Relaxed structures: P63/mmc Na3Sb(0001) on R-3m RbLaO2(10-14)

6 cells of Na3Sb(0001) on 5 of RbLaO2(10-14), with [11-20] along [04-4-1]; the film is strained by +2.6% and −3.2% in the plane and +0.4% along its normal. The learned potential PET-MAD placed the film on the substrate, for up to three pairs of terminations. DFT then relaxed up to 6 Å on each side of the interface, with the rest of the substrate held and the rest of the film rigid, and the same atoms of each slab alone.

The interface (35 La, 90 Na, 70 O, 35 Rb and 30 Sb atoms), relaxed in r2SCAN+rVV10:
260
Lattice="-7.4447 7.7844 0 -11.1671 -7.7844 0 0 0 53.76" pbc="T T F"
Rb -14.886 -2.881 6.738
Rb -11.163 -2.881 6.738
Rb -7.441 -2.881 6.738
Rb -11.164 4.903 6.738
Rb -7.441 4.903 6.738
O -16.752 -0.509 6.94
O -13.03 -0.509 6.94
O -9.307 -0.509 6.94
O -5.585 -0.509 6.94
O -1.862 -0.509 6.94
La -11.169 -6.841 7.056
La -14.891 0.943 7.056
La -11.169 0.943 7.056
La -7.446 0.943 7.056
La -3.724 0.943 7.056
O -13.028 -5.174 7.238
O -9.306 -5.174 7.238
O -13.028 2.611 7.238
O -9.306 2.611 7.238
O -5.584 2.611 7.238
O -11.164 -6.566 9.38
O -14.887 1.218 9.38
O -11.164 1.218 9.38
O -7.442 1.218 9.38
O -3.72 1.218 9.38
La -13.031 -4.944 9.607
La -9.309 -4.944 9.607
La -13.031 2.841 9.607
La -9.309 2.841 9.607
La -5.586 2.841 9.607
Rb -16.747 -1.128 9.674
Rb -13.025 -1.128 9.674
Rb -9.302 -1.128 9.674
Rb -5.58 -1.128 9.674
Rb -1.858 -1.128 9.674
O -14.889 -3.388 9.885
O -11.167 -3.388 9.885
O -7.444 -3.388 9.885
O -11.167 4.396 9.885
O -7.444 4.396 9.885
O -13.028 -4.814 12.098
O -9.306 -4.814 12.098
O -13.028 2.97 12.098
O -9.306 2.97 12.098
O -5.583 2.97 12.098
Rb -11.167 -7.12 12.335
La -14.889 -3.228 12.335
La -11.167 -3.228 12.335
La -7.445 -3.228 12.335
Rb -14.889 0.664 12.335
Rb -11.167 0.664 12.335
Rb -7.445 0.664 12.335
Rb -3.722 0.664 12.335
La -11.167 4.557 12.335
La -7.445 4.557 12.335
O -16.751 -1.641 12.573
O -13.028 -1.641 12.573
O -9.306 -1.641 12.573
O -5.583 -1.641 12.573
O -9.306 6.144 12.573
O -14.889 -3.034 14.785
O -11.167 -3.034 14.785
O -7.445 -3.034 14.785
O -11.167 4.75 14.785
O -7.445 4.75 14.785
Rb -13.028 -5.34 15.023
Rb -9.306 -5.34 15.023
La -16.751 -1.448 15.023
La -13.028 -1.448 15.023
La -9.306 -1.448 15.023
La -5.583 -1.448 15.023
Rb -13.028 2.445 15.023
Rb -9.306 2.445 15.023
Rb -5.583 2.445 15.023
La -9.306 6.337 15.023
O -11.167 -7.645 15.261
O -14.889 0.139 15.261
O -11.167 0.139 15.261
O -7.445 0.139 15.261
O -3.722 0.139 15.261
O -16.751 -1.254 17.473
O -13.028 -1.254 17.473
O -9.306 -1.254 17.473
O -5.583 -1.254 17.473
O -1.861 -1.254 17.473
La -11.167 -7.452 17.711
Rb -14.889 -3.56 17.711
Rb -11.167 -3.56 17.711
Rb -7.445 -3.56 17.711
La -14.889 0.332 17.711
La -11.167 0.332 17.711
La -7.445 0.332 17.711
La -3.722 0.332 17.711
Rb -11.167 4.224 17.711
Rb -7.445 4.224 17.711
O -9.306 -5.865 17.949
O -13.028 1.919 17.949
O -9.306 1.919 17.949
O -5.583 1.919 17.949
O -1.861 1.919 17.949
O -14.883 0.518 20.142
O -11.2 -7.27 20.166
Rb -13.032 -1.78 20.224
O -11.137 0.525 20.165
O -7.45 0.511 20.186
O -3.717 0.523 20.185
La -13.025 -5.714 20.407
La -9.295 -5.682 20.362
Rb -16.743 -1.76 20.38
Rb -9.315 -1.767 20.406
Rb -5.586 -1.814 20.429
La -13.022 2.079 20.41
Rb -9.31 5.987 20.423
La -9.309 2.064 20.472
La -5.594 2.062 20.47
O -11.185 -4.085 20.569
O -7.433 -4.074 20.72
O -3.75 3.646 20.686
O -11.143 3.664 20.716
O -7.433 3.69 20.726
O -9.339 -5.449 22.653
O -13.032 -2.363 22.774
O -13.057 2.247 22.78
La -11.171 -3.789 22.886
O -12.98 -5.436 22.952
La -14.82 -3.767 23.002
O -9.269 2.29 22.976
O -5.599 2.314 22.957
La -7.494 -3.996 23.096
Rb -7.578 -0.169 23.102
Rb -14.83 0.038 23.085
Rb -3.617 0.003 23.117
La -11.232 3.844 23.084
La -7.41 4.014 23.062
O -5.614 -2.429 23.21
O -5.521 5.506 23.178
Rb -11.045 -7.655 23.28
O -9.316 -2.445 23.323
O -9.352 5.376 23.252
Rb -11.348 -0.087 23.479
Na -5.723 1.776 25.279
Na -9.224 1.997 25.297
Na -12.623 -5.424 25.353
Na -5.591 -1.903 25.382
Na -16.278 -1.65 25.354
Na -9.525 5.595 25.492
Na -9.76 -2.57 25.697
Na -13.729 1.157 26.397
Sb -9.333 -5.915 26.544
Sb -13.073 -2.071 26.575
Sb -11.668 3.386 26.826
Sb -7.927 -0.451 26.917
Sb -3.238 0.461 26.895
Sb -6.953 4.335 26.918
Na -3.879 3.602 27.416
Na -7.644 7.582 27.357
Na -7.431 -3.773 27.891
Na -10.97 -0.138 27.923
Na -11.698 -4.519 28.242
Na -5.202 -1.559 28.21
Na -8.979 2.312 28.175
Na -15.663 -0.891 28.291
Na -5.971 1.503 28.393
Na -9.675 5.37 28.447
Na -9.186 -5.837 29.867
Na -12.976 -1.904 29.888
Na -2.933 0.802 29.936
Na -11.897 3.106 29.901
Na -8.119 -0.724 29.973
Na -6.692 4.626 29.972
Sb -12.113 -5.014 31.511
Sb -7.15 -3.716 31.511
Na -10.046 -2.814 31.51
Na -5.083 -1.517 31.51
Sb -15.835 -1.121 31.511
Sb -10.872 0.176 31.511
Na -13.768 1.078 31.51
Sb -5.909 1.473 31.511
Na -8.805 2.375 31.51
Na -3.842 3.672 31.51
Sb -9.631 5.365 31.511
Na -7.564 7.565 31.51
Na -9.221 -5.835 33.084
Na -12.943 -1.942 33.084
Na -7.98 -0.645 33.084
Na -3.017 0.652 33.084
Na -11.703 3.247 33.084
Na -6.739 4.545 33.084
Na -12.114 -4.971 34.668
Na -7.151 -3.673 34.668
Na -15.837 -1.078 34.668
Na -10.873 0.219 34.668
Na -5.91 1.516 34.668
Na -9.633 5.409 34.668
Sb -9.222 -5.791 36.242
Na -10.047 -2.801 36.243
Sb -12.944 -1.899 36.242
Na -5.084 -1.504 36.243
Sb -7.981 -0.602 36.242
Sb -3.018 0.696 36.242
Na -13.77 1.091 36.243
Na -8.807 2.388 36.243
Sb -11.703 3.291 36.242
Na -3.844 3.686 36.243
Sb -6.74 4.588 36.242
Na -7.566 7.578 36.243
Na -12.114 -4.97 37.818
Na -7.151 -3.673 37.818
Na -15.837 -1.078 37.818
Na -10.873 0.219 37.818
Na -5.91 1.517 37.818
Na -9.633 5.409 37.818
Na -9.221 -5.835 39.4
Na -12.943 -1.943 39.4
Na -7.98 -0.645 39.4
Na -3.017 0.652 39.4
Na -11.702 3.247 39.4
Na -6.739 4.544 39.4
Sb -12.113 -5.014 40.975
Sb -7.15 -3.716 40.975
Na -10.046 -2.814 40.974
Na -5.083 -1.517 40.974
Sb -15.835 -1.121 40.975
Sb -10.872 0.176 40.975
Na -13.768 1.078 40.974
Sb -5.909 1.473 40.975
Na -8.805 2.375 40.974
Na -3.842 3.672 40.974
Sb -9.631 5.365 40.975
Na -7.564 7.565 40.974
Na -9.221 -5.835 42.548
Na -12.943 -1.942 42.548
Na -7.98 -0.645 42.548
Na -3.017 0.652 42.548
Na -11.703 3.247 42.548
Na -6.739 4.545 42.548
Na -12.111 -4.97 44.065
Na -7.148 -3.673 44.065
Na -15.834 -1.078 44.065
Na -10.87 0.219 44.065
Na -5.907 1.517 44.065
Na -9.63 5.409 44.065
Na -10.043 -2.775 45.58
Na -5.08 -1.477 45.58
Na -13.766 1.118 45.58
Na -8.803 2.415 45.58
Na -3.84 3.713 45.58
Na -7.562 7.605 45.58
Sb -9.223 -5.759 45.731
Sb -12.945 -1.867 45.731
Sb -7.982 -0.569 45.731
Sb -3.019 0.728 45.731
Sb -11.705 3.323 45.731
Sb -6.742 4.62 45.731
Na -12.098 -4.977 47.14
Na -7.135 -3.679 47.14
Na -15.821 -1.085 47.14
Na -10.858 0.213 47.14
Na -5.894 1.51 47.14
Na -9.617 5.402 47.14

The strained slab of P63/mmc Na3Sb(0001) alone (90 Na and 30 Sb atoms), relaxed in r2SCAN+rVV10:
120
Lattice="-7.4447 7.7844 0 -11.1671 -7.7844 0 0 0 35.84" pbc="T T F"
Na -12.123 -4.952 7.024
Na -7.153 -3.676 7.025
Na -15.829 -1.073 7.028
Na -10.882 0.219 7.025
Na -5.901 1.516 7.023
Na -9.63 5.409 7.025
Sb -9.241 -5.743 8.439
Sb -12.962 -1.849 8.44
Sb -7.998 -0.556 8.437
Sb -3.036 0.748 8.433
Sb -11.72 3.338 8.438
Sb -6.759 4.636 8.438
Na -10.063 -2.757 8.6
Na -5.093 -1.459 8.594
Na -13.785 1.138 8.611
Na -8.818 2.428 8.586
Na -3.859 3.735 8.611
Na -7.582 7.622 8.576
Na -12.116 -4.97 10.089
Na -7.16 -3.647 10.091
Na -15.851 -1.058 10.092
Na -10.878 0.237 10.091
Na -5.919 1.529 10.089
Na -9.634 5.407 10.091
Na -9.235 -5.814 11.613
Na -12.954 -1.929 11.61
Na -7.999 -0.62 11.611
Na -3.029 0.669 11.606
Na -11.722 3.267 11.61
Na -6.753 4.561 11.612
Sb -12.128 -5.013 13.188
Sb -7.165 -3.715 13.188
Na -10.062 -2.813 13.188
Na -5.098 -1.516 13.188
Sb -15.851 -1.12 13.188
Sb -10.888 0.177 13.188
Na -13.784 1.079 13.188
Sb -5.924 1.475 13.188
Na -8.821 2.376 13.188
Na -3.858 3.674 13.188
Sb -9.647 5.367 13.188
Na -7.58 7.566 13.188
Na -9.236 -5.833 14.762
Na -12.959 -1.941 14.762
Na -7.996 -0.644 14.762
Na -3.033 0.654 14.762
Na -11.718 3.248 14.762
Na -6.755 4.546 14.762
Na -12.13 -4.969 16.346
Na -7.167 -3.672 16.346
Na -15.852 -1.077 16.346
Na -10.889 0.22 16.346
Na -5.926 1.518 16.346
Na -9.648 5.41 16.346
Sb -9.238 -5.79 17.92
Na -10.063 -2.8 17.92
Sb -12.96 -1.898 17.92
Na -5.1 -1.503 17.92
Sb -7.997 -0.601 17.92
Sb -3.034 0.697 17.92
Na -13.785 1.092 17.92
Na -8.822 2.389 17.92
Sb -11.719 3.292 17.92
Na -3.859 3.687 17.92
Sb -6.756 4.589 17.92
Na -7.582 7.579 17.92
Na -12.13 -4.969 19.495
Na -7.167 -3.672 19.495
Na -15.852 -1.077 19.495
Na -10.889 0.22 19.495
Na -5.926 1.518 19.495
Na -9.648 5.41 19.495
Na -9.236 -5.834 21.078
Na -12.959 -1.941 21.078
Na -7.996 -0.644 21.078
Na -3.032 0.653 21.078
Na -11.718 3.248 21.078
Na -6.755 4.546 21.078
Sb -12.128 -5.013 22.652
Sb -7.165 -3.715 22.652
Na -10.062 -2.813 22.652
Na -5.098 -1.516 22.652
Sb -15.851 -1.12 22.652
Sb -10.888 0.177 22.652
Na -13.784 1.079 22.652
Sb -5.924 1.475 22.652
Na -8.821 2.376 22.652
Na -3.858 3.674 22.652
Sb -9.647 5.367 22.652
Na -7.58 7.566 22.652
Na -9.236 -5.833 24.226
Na -12.959 -1.941 24.226
Na -7.996 -0.644 24.226
Na -3.033 0.654 24.226
Na -11.718 3.248 24.226
Na -6.755 4.546 24.226
Na -12.127 -4.969 25.743
Na -7.164 -3.672 25.743
Na -15.849 -1.077 25.743
Na -10.886 0.22 25.743
Na -5.923 1.518 25.743
Na -9.645 5.41 25.743
Na -10.059 -2.773 27.257
Na -5.096 -1.476 27.257
Na -13.781 1.119 27.257
Na -8.818 2.416 27.257
Na -3.855 3.714 27.257
Na -7.577 7.606 27.257
Sb -9.239 -5.758 27.408
Sb -12.961 -1.866 27.408
Sb -7.998 -0.568 27.408
Sb -3.035 0.729 27.408
Sb -11.72 3.324 27.408
Sb -6.757 4.621 27.408
Na -12.114 -4.976 28.817
Na -7.151 -3.678 28.817
Na -15.836 -1.083 28.817
Na -10.873 0.214 28.817
Na -5.91 1.511 28.817
Na -9.632 5.404 28.817
